Relaxed structures: P6/mmm BaAg5(0001) on P-3m1 Ti2O(0001)

1 cell of BaAg5(0001) on 4 of Ti2O(0001), with [2-1-10] along [11-20]; the film is strained by +1.2% and +1.2% in the plane and −1.0% along its normal. The learned potential PET-MAD placed the film on the substrate, for up to three pairs of terminations. DFT then relaxed up to 6 Å on each side of the interface, with the rest of the substrate held and the rest of the film rigid, and the same atoms of each slab alone.

The interface (15 Ag, 3 Ba, 12 O and 24 Ti atoms), relaxed in r2SCAN+rVV10:
54
Lattice="5.8963 0 0 -2.9481 5.1063 0 0 0 40.32" pbc="T T F"
O -0.001 0.003 6.974
O 2.947 0.003 6.974
O -1.475 2.556 6.974
O 1.473 2.556 6.974
Ti -0.001 1.705 7.861
Ti 2.947 1.705 7.861
Ti -1.475 4.258 7.861
Ti 1.473 4.258 7.861
Ti 1.474 0.85 10.209
Ti 4.423 0.85 10.209
Ti 0 3.403 10.209
Ti 2.949 3.403 10.209
O 0 0 11.472
O 2.948 0 11.472
O -1.474 2.553 11.472
O 1.474 2.553 11.472
Ti 0 1.702 12.769
Ti 2.948 1.702 12.769
Ti -1.474 4.255 12.769
Ti 1.474 4.255 12.769
Ti 1.471 0.851 14.992
Ti 4.419 0.85 14.992
Ti -0.002 3.405 14.992
Ti 2.944 3.405 14.993
O 1.473 2.559 16.292
O 4.42 2.552 16.288
O 0.005 5.101 16.293
O 2.941 5.101 16.292
Ti -0.001 1.7 17.585
Ti 2.947 1.7 17.589
Ti -1.475 4.253 17.589
Ti 1.473 4.254 17.627
Ti 1.47 0.849 19.771
Ti 4.422 0.887 19.807
Ti -0.033 3.381 19.806
Ti 2.976 3.384 19.811
Ag 0.001 0.009 22.051
Ag 2.922 0.009 22.053
Ag 1.462 2.538 22.051
Ba 4.417 2.549 23.914
Ag 1.469 0.846 24.341
Ag 1.462 4.255 24.316
Ag 1.462 2.555 26.53
Ag -0.007 5.102 26.536
Ag 2.933 5.103 26.53
Ag 1.463 0.849 28.765
Ba 4.411 2.551 28.765
Ag 1.463 4.253 28.765
Ag 2.941 0 31.013
Ag 5.885 0 31.016
Ag 1.463 2.551 31.017
Ag 1.465 0.856 33.263
Ag 1.46 4.26 33.263
Ba 4.412 2.557 33.375

The strained slab of P6/mmm BaAg5(0001) alone (15 Ag and 3 Ba atoms), relaxed in r2SCAN+rVV10:
18
Lattice="5.8963 0 0 -2.9481 5.1063 0 0 0 25.6" pbc="T T F"
Ag 1.461 2.55 7.164
Ag -0.013 5.103 7.158
Ag 2.935 5.104 7.164
Ba 4.41 2.55 9.178
Ag 1.477 0.839 9.368
Ag 1.446 4.26 9.368
Ag 1.463 2.55 11.585
Ag -0.011 5.103 11.591
Ag 2.936 5.103 11.585
Ag 1.464 0.847 13.839
Ba 4.412 2.549 13.839
Ag 1.464 4.251 13.839
Ag 1.464 2.549 16.092
Ag -0.006 5.104 16.087
Ag 2.937 5.104 16.09
Ag 1.466 0.854 18.338
Ag 1.461 4.258 18.337
Ba 4.413 2.555 18.449

The interface (15 Ag, 3 Ba, 12 O and 24 Ti atoms), relaxed in r2SCAN+rVV10:
54
Lattice="5.8963 0 0 -2.9481 5.1063 0 0 0 40.32" pbc="T T F"
O -0.001 0.003 6.905
O 2.947 0.003 6.905
O -1.475 2.556 6.905
O 1.473 2.556 6.905
Ti -0.001 1.705 7.792
Ti 2.947 1.705 7.792
Ti -1.475 4.258 7.792
Ti 1.473 4.258 7.792
Ti 1.474 0.85 10.14
Ti 4.423 0.85 10.14
Ti 0 3.403 10.14
Ti 2.949 3.403 10.14
O 0 0 11.403
O 2.948 0 11.403
O -1.474 2.553 11.403
O 1.474 2.553 11.403
Ti 0 1.702 12.7
Ti 2.948 1.702 12.7
Ti -1.474 4.255 12.7
Ti 1.474 4.255 12.7
Ti 4.418 0.849 14.924
Ti 1.47 0.852 14.921
Ti -0.002 3.407 14.924
Ti 2.942 3.407 14.925
O -1.474 2.553 16.209
O 1.472 2.555 16.223
O 0 5.105 16.222
O 2.943 5.105 16.223
Ti -0.011 1.706 17.52
Ti 2.964 1.71 17.518
Ti -1.476 4.239 17.516
Ti 1.469 4.253 17.569
Ti 1.484 0.851 19.558
Ti 4.416 0.835 19.799
Ti -0.01 3.407 19.796
Ti 2.925 3.419 19.799
Ag 4.366 2.529 22.126
Ag 1.427 4.224 22.138
Ba 1.415 0.815 22.631
Ag 4.362 0.818 24.487
Ag -0.059 3.369 24.488
Ag 2.887 3.369 24.491
Ag 4.361 2.52 26.729
Ag 1.414 4.221 26.729
Ba 1.414 0.817 26.836
Ag 4.36 0.818 28.983
Ag -0.062 3.371 28.983
Ag 2.886 3.371 28.983
Ag 4.361 2.525 31.208
Ag 1.416 4.227 31.209
Ba 1.413 0.82 31.36
Ag 4.357 0.822 33.423
Ag -0.066 3.374 33.424
Ag 2.883 3.376 33.425

The strained slab of P6/mmm BaAg5(0001) alone (15 Ag and 3 Ba atoms), relaxed in r2SCAN+rVV10:
18
Lattice="5.8963 0 0 -2.9481 5.1063 0 0 0 25.6" pbc="T T F"
Ba 1.411 0.819 7.161
Ag 4.343 2.527 7.265
Ag 1.427 4.216 7.264
Ag 4.359 0.818 9.5
Ag -0.063 3.372 9.498
Ag 2.885 3.372 9.501
Ag 4.352 2.523 11.74
Ag 1.419 4.216 11.74
Ba 1.411 0.817 11.767
Ag 4.36 0.816 13.997
Ag -0.062 3.369 13.997
Ag 2.886 3.369 13.997
Ag 4.361 2.522 16.222
Ag 1.416 4.224 16.223
Ba 1.413 0.817 16.374
Ag 4.356 0.82 18.437
Ag -0.066 3.372 18.438
Ag 2.883 3.373 18.439
